Relaxed structures: FeSn with Ni on 5 of 12 Fe sites

The cell and atoms relaxed within their starting symmetry. The learned potential PET-MAD chose the sites of any additives.

The crystal (Fe7Ni5Sn12), relaxed in r2SCAN:
{"group": "Cm", "cell": {"a": 10.318, "b": 9.053, "c": 10.312, "beta": 117.19}, "sites": [["Fe", "2a", 0.0154, 0, 0.5156], ["Fe", "2a", 0.2288, 0.5, 0.7332], ["Fe", "2a", 0.234, 0, 0.2294], ["Fe", "4b", 0.1245, 0.2496, 0.6261], ["Fe", "4b", 0.1272, 0.2432, 0.1259], ["Ni", "2a", 0.0106, 0.5, 0.0104], ["Ni", "4b", 0.3744, 0.2548, 0.3753], ["Ni", "4b", 0.3767, 0.2498, 0.8757], ["Sn", "2a", 0.2549, 0.5, 0.255], ["Sn", "2a", 0.2624, 0, 0.7629], ["Sn", "2a", 0.4857, 0, 0.4857], ["Sn", "2a", 0.4868, 0.5, 0.9865], ["Sn", "4b", 0.1268, 0.3307, 0.8791], ["Sn", "4b", 0.1268, 0.1683, 0.3752], ["Sn", "4b", 0.3746, 0.3319, 0.6266], ["Sn", "4b", 0.3796, 0.1696, 0.1269]]}
